Relaxed structures: Fm-3m NaCl(100) on P42/nmc HgI2(001)

5 cells of NaCl(100) on 4 of HgI2(001), with [031] along [100]; the film is strained by +0.3% and +0.3% in the plane and +0.1% along its normal. The learned potential PET-MAD placed the film on the substrate, for up to three pairs of terminations. DFT then relaxed up to 6 Å on each side of the interface, with the rest of the substrate held and the rest of the film rigid, and the same atoms of each slab alone.

The interface (35 Cl, 16 Hg, 32 I and 35 Na atoms), relaxed in r2SCAN+rVV10:
118
Lattice="8.8052 0 0 0 8.8052 0 0 0 56" pbc="T T F"
I 2.215 -0.001 6.846
I 6.618 -0.001 6.846
I 2.215 4.402 6.846
I 6.618 4.402 6.846
Hg 0.015 4.395 8.618
Hg 4.417 4.395 8.618
Hg 0.015 8.798 8.618
Hg 4.417 8.798 8.618
I 0.012 2.2 10.383
I 4.414 2.2 10.383
I 0.012 6.602 10.383
I 4.414 6.602 10.383
I 2.201 0 13.03
I 6.604 0 13.03
I 2.201 4.403 13.03
I 6.604 4.403 13.03
Hg 2.201 2.201 14.8
Hg 6.604 2.201 14.8
Hg 2.201 6.604 14.8
Hg 6.604 6.604 14.8
I 0 2.201 16.57
I 4.403 2.201 16.57
I 0 6.604 16.57
I 4.403 6.604 16.57
I 2.201 0 19.315
I 6.604 0 19.315
I 2.201 4.403 19.315
I 6.604 4.403 19.315
Hg 0 0 21.085
Hg 4.403 0 21.085
Hg 0 4.403 21.085
Hg 4.403 4.403 21.085
I 0 2.201 22.855
I 4.403 2.201 22.855
I 0 6.604 22.855
I 4.403 6.604 22.855
I 2.221 0.052 25.533
I 6.618 8.722 25.528
I 6.576 4.329 25.552
I 2.199 4.455 25.552
Hg 6.221 2.058 27.275
Hg 1.804 2.248 27.268
Hg 7.042 6.485 27.269
Hg 2.618 6.669 27.271
I 8.465 2.185 29.039
I 4.071 2.295 29.035
I 0.369 6.652 29.04
I 4.773 6.682 29.035
Cl 6.211 0.876 32.34
Cl 2.649 7.912 32.343
Cl 0.942 2.643 32.438
Cl 4.431 4.395 32.42
Cl 7.921 6.148 32.443
Na 3.569 1.743 32.472
Na 7.074 3.518 32.487
Na 1.788 5.273 32.487
Na 5.292 7.042 32.478
Na 0.027 8.798 32.451
Na 6.198 0.874 35.184
Cl 3.56 1.746 35.215
Na 0.917 2.636 35.214
Cl 7.074 3.51 35.225
Na 4.431 4.397 35.203
Cl 1.788 5.284 35.225
Na 7.945 6.158 35.215
Cl 5.302 7.048 35.217
Na 2.663 7.92 35.186
Cl 0.028 8.8 35.209
Cl 6.192 0.875 37.995
Na 3.55 1.755 37.995
Cl 0.909 2.636 37.995
Na 7.072 3.516 37.995
Cl 4.431 4.397 37.995
Na 1.789 5.277 37.995
Cl 7.953 6.158 37.995
Na 5.311 7.038 37.995
Cl 2.67 7.919 37.995
Na 0.028 8.8 37.995
Na 6.192 0.875 40.774
Cl 3.55 1.755 40.774
Na 0.909 2.636 40.774
Cl 7.072 3.516 40.774
Na 4.431 4.397 40.774
Cl 1.789 5.277 40.774
Na 7.953 6.158 40.774
Cl 5.311 7.038 40.774
Na 2.67 7.919 40.774
Cl 0.028 8.8 40.774
Cl 6.192 0.875 43.553
Na 3.55 1.755 43.553
Cl 0.909 2.636 43.553
Na 7.072 3.516 43.553
Cl 4.431 4.397 43.553
Na 1.789 5.277 43.553
Cl 7.953 6.158 43.553
Na 5.311 7.038 43.553
Cl 2.67 7.919 43.553
Na 0.028 8.8 43.553
Na 6.204 0.88 46.349
Cl 3.553 1.755 46.32
Na 0.921 2.641 46.349
Cl 7.075 3.516 46.32
Na 4.443 4.402 46.349
Cl 1.792 5.277 46.32
Na 7.965 6.163 46.349
Cl 5.314 7.038 46.32
Na 2.682 7.924 46.349
Cl 0.031 8.799 46.32
Na 3.556 1.755 49.056
Na 7.078 3.516 49.056
Na 1.795 5.277 49.056
Na 5.317 7.038 49.056
Na 0.034 8.799 49.056
Cl 6.196 0.873 49.162
Cl 0.913 2.634 49.162
Cl 4.435 4.395 49.162
Cl 7.957 6.156 49.162
Cl 2.674 7.917 49.162

The strained slab of Fm-3m NaCl(100) alone (35 Cl and 35 Na atoms), relaxed in r2SCAN+rVV10:
70
Lattice="8.8052 0 0 0 8.8052 0 0 0 30.24" pbc="T T F"
Cl 6.193 0.876 6.738
Cl 0.91 2.634 6.738
Cl 4.431 4.396 6.735
Cl 7.955 6.158 6.735
Cl 2.672 7.92 6.733
Na 3.551 1.757 6.843
Na 7.074 3.518 6.842
Na 1.793 5.277 6.845
Na 5.315 7.039 6.842
Na 0.031 8.801 6.839
Na 6.197 0.875 9.541
Na 0.911 2.635 9.539
Na 4.434 4.395 9.537
Na 7.957 6.163 9.536
Na 2.679 7.918 9.539
Cl 3.55 1.754 9.574
Cl 7.074 3.518 9.573
Cl 1.792 5.276 9.573
Cl 5.313 7.04 9.573
Cl 0.029 8.795 9.575
Cl 6.191 0.877 12.339
Na 3.55 1.758 12.339
Cl 0.908 2.639 12.339
Na 7.072 3.519 12.339
Cl 4.43 4.4 12.339
Na 1.789 5.28 12.339
Cl 7.952 6.161 12.339
Na 5.311 7.041 12.339
Cl 2.669 7.922 12.339
Na 0.028 8.802 12.339
Na 6.191 0.877 15.118
Cl 3.55 1.758 15.118
Na 0.908 2.639 15.118
Cl 7.072 3.519 15.118
Na 4.43 4.4 15.118
Cl 1.789 5.28 15.118
Na 7.952 6.161 15.118
Cl 5.311 7.041 15.118
Na 2.669 7.922 15.118
Cl 0.028 8.802 15.118
Cl 6.191 0.877 17.898
Na 3.55 1.758 17.898
Cl 0.908 2.639 17.898
Na 7.072 3.519 17.898
Cl 4.43 4.4 17.898
Na 1.789 5.28 17.898
Cl 7.952 6.161 17.898
Na 5.311 7.041 17.898
Cl 2.669 7.922 17.898
Na 0.028 8.802 17.898
Na 6.204 0.883 20.694
Cl 3.552 1.758 20.664
Na 0.921 2.644 20.694
Cl 7.074 3.519 20.664
Na 4.443 4.405 20.694
Cl 1.791 5.28 20.664
Na 7.965 6.166 20.694
Cl 5.313 7.041 20.664
Na 2.682 7.927 20.694
Cl 0.03 8.802 20.664
Na 3.555 1.758 23.401
Na 7.077 3.519 23.401
Na 1.794 5.28 23.401
Na 5.316 7.041 23.401
Na 0.033 8.802 23.401
Cl 6.195 0.876 23.507
Cl 0.912 2.637 23.507
Cl 4.434 4.398 23.507
Cl 7.956 6.159 23.507
Cl 2.673 7.92 23.507
